Relaxed crystal structures

LaNiB (Cmce), relaxed in r2SCAN:
{"group": "Cmce", "cell": {"a": 8.939, "b": 6.748, "c": 6.723}, "sites": [["La", "8d", 0.178, 0, 0], ["Ni", "8f", 0, 0.1266, 0.374], ["B", "8f", 0, 0.1662, 0.6681]]}

LaNiB (Pbam), relaxed in r2SCAN:
{"group": "Pbam", "cell": {"a": 7.644, "b": 6.478, "c": 4.043}, "sites": [["La", "4g", 0.3741, 0.2665, 0], ["Ni", "4h", 0.1548, 0.1163, 0.5], ["B", "4h", 0.0969, 0.4401, 0.5]]}

CaNiB (P4/nmm), no spin, relaxed in r2SCAN:
{"group": "P4/nmm", "origin": 2, "cell": {"a": 3.468, "c": 8.362}, "sites": [["Ca", "2c", 0.25, 0.25, 0.7016], ["Ni", "2a", 0.75, 0.25, 0], ["B", "2c", 0.25, 0.25, 0.1242]]}

LaNiB (C2/m), relaxed in r2SCAN:
{"group": "C2/m", "cell": {"a": 8.821, "b": 3.851, "c": 7.029, "beta": 128.35}, "sites": [["La", "4i", 0.7713, 0, 0.3388], ["Ni", "4i", 0.3624, 0, 0.119], ["B", "4i", 0.9428, 0, 0.0694]]}

LaNiB (P213), relaxed in r2SCAN:
{"group": "P2_13", "cell": {"a": 5.775}, "sites": [["La", "4a", 0.1337, 0.1337, 0.1337], ["Ni", "4a", 0.4044, 0.4044, 0.4044], ["B", "4a", 0.8466, 0.8466, 0.8466]]}

LaNiB (Pnma), relaxed in r2SCAN:
{"group": "Pnma", "cell": {"a": 6.457, "b": 3.67, "c": 8.669}, "sites": [["La", "4c", 0.008, 0.25, 0.3105], ["Ni", "4c", 0.1236, 0.25, 0.976], ["B", "4c", 0.8149, 0.25, 0.957]]}

LaNiB (P63/mmc), relaxed in r2SCAN:
{"group": "P6_3/mmc", "cell": {"a": 3.668, "c": 8.526}, "sites": [["La", "2a", 0, 0, 0], ["Ni", "2c", "1/3", "2/3", 0.25], ["B", "2d", "1/3", "2/3", 0.75]]}

YNiB (P63/mmc), no spin, relaxed in r2SCAN:
{"group": "P6_3/mmc", "cell": {"a": 3.576, "c": 7.974}, "sites": [["Y", "2a", 0, 0, 0], ["Ni", "2c", "1/3", "2/3", 0.25], ["B", "2d", "1/3", "2/3", 0.75]]}

YNiB (P213), no spin, relaxed in r2SCAN:
{"group": "P2_13", "cell": {"a": 5.578}, "sites": [["Y", "4a", 0.1112, 0.1112, 0.1112], ["Ni", "4a", 0.4119, 0.4119, 0.4119], ["B", "4a", 0.8325, 0.8325, 0.8325]]}

LaNiB (I41/acd), relaxed in r2SCAN:
{"group": "I4_1/acd", "origin": 2, "cell": {"a": 6.734, "c": 17.878}, "sites": [["La", "16d", 0, 0.25, 0.2856], ["Ni", "16f", 0.1266, 0.3766, 0.125], ["B", "16f", 0.3328, 0.5828, 0.125]]}

LaNiB (P21/c), relaxed in r2SCAN:
{"group": "P2_1/c", "cell": {"a": 5.485, "b": 6.553, "c": 6.764, "beta": 122.62}, "sites": [["La", "4e", 0.3388, 0.0416, 0.1678], ["Ni", "4e", -0.0544, 0.3789, 0.101], ["B", "4e", 0.0562, 0.6683, 0.1922]]}

LaNiB (Pbca), relaxed in r2SCAN:
{"group": "Pbca", "cell": {"a": 9.221, "b": 6.582, "c": 6.756}, "sites": [["La", "8c", 0.1691, 0.0385, 0.0113], ["Ni", "8c", -0.025, 0.3782, 0.1242], ["B", "8c", 0.0279, 0.667, 0.1684]]}

LaNiB (P21/c), relaxed in r2SCAN:
{"group": "P2_1/c", "cell": {"a": 5.36, "b": 6.845, "c": 6.346, "beta": 121.01}, "sites": [["La", "4e", 0.3824, 0.053, 0.1847], ["Ni", "4e", -0.0495, 0.2992, 0.1789], ["B", "4e", -0.0083, 0.5842, 0.092]]}

LaNiB (P-1), relaxed in r2SCAN:
{"group": "P-1", "cell": {"a": 5.499, "b": 6.945, "c": 6.526, "alpha": 104.57, "beta": 123.16, "gamma": 80.42}, "sites": [["La", "2i", 0.3908, 0.0449, 0.1883], ["La", "2i", 0.36, 0.4665, 0.6782], ["Ni", "2i", -0.0638, 0.3101, 0.1118], ["Ni", "2i", -0.0164, 0.1529, 0.6523], ["B", "2i", -0.012, 0.5928, 0.1126], ["B", "2i", -0.0227, 0.1405, 0.341]]}

LaNiB (Pbca), relaxed in r2SCAN:
{"group": "Pbca", "cell": {"a": 18.481, "b": 6.561, "c": 6.762}, "sites": [["La", "8c", 0.2095, 0.0404, 0.7941], ["La", "8c", 0.0405, 0.9591, 0.7626], ["Ni", "8c", 0.1114, 0.379, 0.906], ["Ni", "8c", 0.1381, 0.6215, 0.6575], ["B", "8c", 0.1395, 0.6674, 0.9497], ["B", "8c", 0.1112, 0.3322, 0.6133]]}

YNiB (Cmce), no spin, relaxed in r2SCAN:
{"group": "Cmce", "cell": {"a": 8.306, "b": 6.63, "c": 6.607}, "sites": [["Y", "8d", 0.1869, 0, 0], ["Ni", "8f", 0, 0.1294, 0.3691], ["B", "8f", 0, 0.1668, 0.6667]]}

YNiB (P21/c), no spin, relaxed in r2SCAN:
{"group": "P2_1/c", "cell": {"a": 5.103, "b": 7.029, "c": 5.927, "beta": 122.89}, "sites": [["Y", "4e", 0.3788, 0.0793, 0.1801], ["Ni", "4e", -0.0842, 0.2927, 0.1535], ["B", "4e", -0.0134, 0.573, 0.106]]}
